Relaxed structures: P-3m1 BaMg2Sb2(0001) on R-3m Sb2Te3(0001)

7 cells of BaMg2Sb2(0001) on 9 of Sb2Te3(0001), with [41-50] along [1-210]; the film is strained by +1.7% and +1.7% in the plane and −1.0% along its normal. The learned potential PET-MAD placed the film on the substrate, for up to three pairs of terminations. DFT then relaxed up to 6 Å on each side of the interface, with the rest of the substrate held and the rest of the film rigid, and the same atoms of each slab alone.

The interface (21 Ba, 42 Mg, 96 Sb and 81 Te atoms), relaxed in r2SCAN+rVV10:
240
Lattice="12.8462 0 0 -6.4231 11.1251 0 0 0 67.2" pbc="T T F"
Te 0.005 0 7.245
Te 4.287 0 7.245
Te 8.569 0 7.245
Te -2.136 3.709 7.245
Te 2.146 3.709 7.245
Te 6.428 3.709 7.245
Te -4.277 7.417 7.245
Te 0.005 7.417 7.245
Te 4.287 7.417 7.245
Sb 2.145 1.239 8.937
Sb 6.427 1.239 8.937
Sb 10.709 1.239 8.937
Sb 0.004 4.948 8.937
Sb 4.286 4.948 8.937
Sb 8.568 4.948 8.937
Sb -2.137 8.656 8.937
Sb 2.145 8.656 8.937
Sb 6.427 8.656 8.937
Te 0.002 2.474 10.909
Te 4.284 2.474 10.909
Te 8.566 2.474 10.909
Te -2.139 6.183 10.909
Te 2.143 6.183 10.909
Te 6.425 6.183 10.909
Te -4.28 9.891 10.909
Te 0.002 9.891 10.909
Te 4.284 9.891 10.909
Sb 0 0 12.876
Sb 4.282 0 12.876
Sb 8.564 0 12.876
Sb -2.141 3.708 12.876
Sb 2.141 3.708 12.876
Sb 6.423 3.708 12.876
Sb -4.282 7.417 12.876
Sb 0 7.417 12.876
Sb 4.282 7.417 12.876
Te 2.141 1.236 14.578
Te 6.423 1.236 14.578
Te 10.705 1.236 14.578
Te 0 4.944 14.578
Te 4.282 4.944 14.578
Te 8.564 4.944 14.578
Te -2.141 8.653 14.578
Te 2.141 8.653 14.578
Te 6.423 8.653 14.578
Te 0 2.472 17.606
Te 4.282 2.472 17.606
Te 8.564 2.472 17.606
Te -2.141 6.181 17.606
Te 2.141 6.181 17.606
Te 6.423 6.181 17.606
Te -4.282 9.889 17.606
Te 0 9.889 17.606
Te 4.282 9.889 17.606
Sb 0 0 19.308
Sb 4.282 0 19.308
Sb 8.564 0 19.308
Sb -2.141 3.708 19.308
Sb 2.141 3.708 19.308
Sb 6.423 3.708 19.308
Sb -4.282 7.417 19.308
Sb 0 7.417 19.308
Sb 4.282 7.417 19.308
Te 2.141 1.236 21.281
Te 6.423 1.236 21.281
Te 10.705 1.236 21.281
Te 0 4.944 21.281
Te 4.282 4.944 21.281
Te 8.564 4.944 21.281
Te -2.141 8.653 21.281
Te 2.141 8.653 21.281
Te 6.423 8.653 21.281
Sb 0 2.472 23.255
Sb 4.282 2.472 23.255
Sb 8.564 2.472 23.255
Sb -2.141 6.181 23.255
Sb 2.141 6.181 23.255
Sb 6.423 6.181 23.255
Sb -4.282 9.889 23.255
Sb 0 9.889 23.255
Sb 4.282 9.889 23.255
Te 0 0 24.956
Te 4.282 0 24.956
Te 8.564 0 24.956
Te -2.141 3.708 24.956
Te 2.141 3.708 24.956
Te 6.423 3.708 24.956
Te -4.282 7.417 24.956
Te 0 7.417 24.956
Te 4.282 7.417 24.956
Te 2.141 1.236 27.985
Te 6.423 1.236 27.985
Te 10.705 1.236 27.985
Te 0 4.944 27.985
Te 4.282 4.944 27.985
Te 8.564 4.944 27.985
Te -2.141 8.653 27.985
Te 2.141 8.653 27.985
Te 6.423 8.653 27.985
Sb 0 2.472 29.686
Sb 4.282 2.472 29.686
Sb 8.564 2.472 29.686
Sb -2.141 6.181 29.686
Sb 2.141 6.181 29.686
Sb 6.423 6.181 29.686
Sb -4.282 9.889 29.686
Sb 0 9.889 29.686
Sb 4.282 9.889 29.686
Te 4.265 0.03 31.657
Te 8.578 0.017 31.686
Te 2.095 3.698 31.676
Te 6.428 3.687 31.687
Te 10.681 3.714 31.683
Te -4.25 7.416 31.656
Te 4.311 7.385 31.678
Te 0.011 7.46 31.677
Te 6.404 11.098 31.655
Sb 6.394 1.209 33.647
Sb 10.74 1.233 33.645
Sb 0.075 4.888 33.574
Sb 4.288 5.038 33.576
Sb 8.546 4.983 33.646
Sb 2.052 8.62 33.574
Sb 2.208 1.211 33.702
Sb -2.198 8.606 33.704
Sb 6.404 8.725 33.7
Te 8.56 2.474 35.293
Te 2.134 6.181 35.303
Te 4.268 2.387 35.426
Te 0.041 2.545 35.387
Te -2.22 6.236 35.427
Te 6.332 6.188 35.384
Te 0.034 9.816 35.387
Te -4.285 9.894 35.417
Te 4.358 9.928 35.422
Mg 3.975 0.918 38.099
Mg -3.351 7.223 38.098
Mg 5.771 10.416 38.098
Mg 8.555 2.479 38.209
Mg 0.29 4.021 38.153
Mg 4.929 5.675 38.154
Mg 1.177 8.864 38.154
Sb 1.225 1.382 38.823
Sb 2.132 6.186 38.844
Sb 6.745 7.804 38.825
Sb -1.576 9.372 38.825
Sb 5.814 3.036 38.86
Sb -2.438 4.572 38.862
Sb 3.018 10.951 38.86
Ba 6.701 0.365 41.038
Ba 11.311 1.929 41.038
Ba 3.046 3.528 41.036
Ba 7.652 5.14 41.038
Ba -0.628 6.723 41.036
Ba 3.976 8.308 41.036
Ba -4.292 9.895 41.047
Sb 3.966 0.889 43.198
Sb 8.554 2.478 43.198
Sb 0.296 4.068 43.198
Sb 4.884 5.657 43.198
Sb -3.374 7.246 43.198
Sb 1.214 8.836 43.198
Sb 5.801 10.425 43.198
Mg 1.214 1.418 44.061
Mg 5.802 3.007 44.061
Mg -2.457 4.596 44.061
Mg 2.131 6.186 44.061
Mg 6.719 7.775 44.061
Mg -1.539 9.364 44.061
Mg 3.049 10.954 44.061
Mg 3.966 0.887 46.084
Mg 8.554 2.477 46.084
Mg 0.296 4.066 46.084
Mg 4.884 5.655 46.084
Mg -3.374 7.244 46.084
Mg 1.214 8.834 46.084
Mg 5.801 10.423 46.084
Sb 1.213 1.417 46.948
Sb 5.801 3.007 46.948
Sb -2.458 4.596 46.948
Sb 2.13 6.185 46.948
Sb 6.718 7.775 46.948
Sb -1.54 9.364 46.948
Sb 3.048 10.953 46.948
Ba 6.719 0.359 49.107
Ba 11.306 1.948 49.107
Ba 3.048 3.538 49.107
Ba 7.636 5.127 49.107
Ba -0.622 6.716 49.107
Ba 3.966 8.306 49.107
Ba -4.292 9.895 49.107
Sb 3.966 0.889 51.265
Sb 8.554 2.478 51.265
Sb 0.296 4.068 51.265
Sb 4.884 5.657 51.265
Sb -3.374 7.246 51.265
Sb 1.214 8.836 51.265
Sb 5.801 10.425 51.265
Mg 1.214 1.418 52.128
Mg 5.802 3.007 52.128
Mg -2.457 4.596 52.128
Mg 2.131 6.186 52.128
Mg 6.719 7.775 52.128
Mg -1.539 9.364 52.128
Mg 3.049 10.954 52.128
Mg 3.966 0.887 54.151
Mg 8.554 2.477 54.151
Mg 0.296 4.066 54.151
Mg 4.884 5.655 54.151
Mg -3.374 7.244 54.151
Mg 1.214 8.834 54.151
Mg 5.801 10.423 54.151
Sb 1.213 1.417 55.015
Sb 5.801 3.007 55.015
Sb -2.458 4.596 55.015
Sb 2.13 6.185 55.015
Sb 6.718 7.775 55.015
Sb -1.54 9.364 55.015
Sb 3.048 10.953 55.015
Ba 6.715 0.362 57.164
Ba 11.303 1.951 57.164
Ba 3.045 3.541 57.164
Ba 7.633 5.13 57.164
Ba -0.625 6.719 57.164
Ba 3.963 8.308 57.164
Ba -4.295 9.898 57.164
Sb 3.964 0.886 59.437
Sb 8.552 2.475 59.437
Sb 0.294 4.065 59.437
Sb 4.881 5.654 59.437
Sb -3.377 7.243 59.437
Sb 1.211 8.833 59.437
Sb 5.799 10.422 59.437
Mg 1.21 1.414 59.933
Mg 5.798 3.004 59.933
Mg -2.461 4.593 59.933
Mg 2.127 6.182 59.933
Mg 6.715 7.771 59.933
Mg -1.543 9.361 59.933
Mg 3.045 10.95 59.933

The strained slab of P-3m1 BaMg2Sb2(0001) alone (21 Ba, 42 Mg and 42 Sb atoms), relaxed in r2SCAN+rVV10:
105
Lattice="12.8462 0 0 -6.4231 11.1251 0 0 0 35.84" pbc="T T F"
Mg 3.962 0.887 7.096
Mg 8.551 2.478 7.095
Mg 0.294 4.067 7.097
Mg 4.88 5.659 7.095
Mg -3.378 7.244 7.096
Mg 1.21 8.836 7.096
Mg 5.798 10.427 7.101
Sb 1.212 1.419 7.592
Sb 5.8 3.008 7.591
Sb -2.459 4.597 7.591
Sb 2.129 6.186 7.591
Sb 6.717 7.775 7.591
Sb -1.541 9.363 7.592
Sb 3.046 10.954 7.593
Ba 6.719 0.358 9.86
Ba 11.306 1.948 9.864
Ba 3.049 3.536 9.862
Ba 7.636 5.126 9.863
Ba -0.622 6.715 9.865
Ba 3.965 8.305 9.863
Ba -4.292 9.894 9.865
Sb 3.967 0.886 12.009
Sb 8.555 2.475 12.009
Sb 0.297 4.064 12.009
Sb 4.885 5.654 12.009
Sb -3.374 7.243 12.009
Sb 1.214 8.832 12.009
Sb 5.802 10.421 12.009
Mg 1.215 1.414 12.873
Mg 5.802 3.004 12.873
Mg -2.456 4.593 12.873
Mg 2.132 6.182 12.873
Mg 6.72 7.772 12.873
Mg -1.538 9.361 12.873
Mg 3.05 10.95 12.873
Mg 3.967 0.884 14.896
Mg 8.555 2.473 14.896
Mg 0.297 4.062 14.896
Mg 4.885 5.652 14.896
Mg -3.374 7.241 14.896
Mg 1.214 8.83 14.896
Mg 5.802 10.419 14.896
Sb 1.214 1.414 15.76
Sb 5.801 3.003 15.76
Sb -2.457 4.593 15.76
Sb 2.131 6.182 15.76
Sb 6.719 7.771 15.76
Sb -1.539 9.361 15.76
Sb 3.049 10.95 15.76
Ba 6.719 0.356 17.919
Ba 11.307 1.945 17.919
Ba 3.049 3.534 17.919
Ba 7.637 5.123 17.919
Ba -0.621 6.713 17.919
Ba 3.967 8.302 17.919
Ba -4.292 9.891 17.919
Sb 3.967 0.886 20.076
Sb 8.555 2.475 20.076
Sb 0.297 4.064 20.076
Sb 4.885 5.654 20.076
Sb -3.374 7.243 20.076
Sb 1.214 8.832 20.076
Sb 5.802 10.421 20.076
Mg 1.215 1.414 20.939
Mg 5.802 3.004 20.939
Mg -2.456 4.593 20.939
Mg 2.132 6.182 20.939
Mg 6.72 7.772 20.939
Mg -1.538 9.361 20.939
Mg 3.05 10.95 20.939
Mg 3.967 0.884 22.963
Mg 8.555 2.473 22.963
Mg 0.297 4.062 22.963
Mg 4.885 5.652 22.963
Mg -3.374 7.241 22.963
Mg 1.214 8.83 22.963
Mg 5.802 10.419 22.963
Sb 1.214 1.414 23.827
Sb 5.801 3.003 23.827
Sb -2.457 4.593 23.827
Sb 2.131 6.182 23.827
Sb 6.719 7.771 23.827
Sb -1.539 9.361 23.827
Sb 3.049 10.95 23.827
Ba 6.716 0.358 25.976
Ba 11.304 1.948 25.976
Ba 3.046 3.537 25.976
Ba 7.634 5.126 25.976
Ba -0.624 6.716 25.976
Ba 3.964 8.305 25.976
Ba -4.295 9.894 25.976
Sb 3.965 0.883 28.249
Sb 8.553 2.472 28.249
Sb 0.294 4.061 28.249
Sb 4.882 5.651 28.249
Sb -3.376 7.24 28.249
Sb 1.212 8.829 28.249
Sb 5.8 10.419 28.249
Mg 1.211 1.411 28.745
Mg 5.798 3 28.745
Mg -2.46 4.589 28.745
Mg 2.128 6.179 28.745
Mg 6.716 7.768 28.745
Mg -1.542 9.357 28.745
Mg 3.046 10.947 28.745
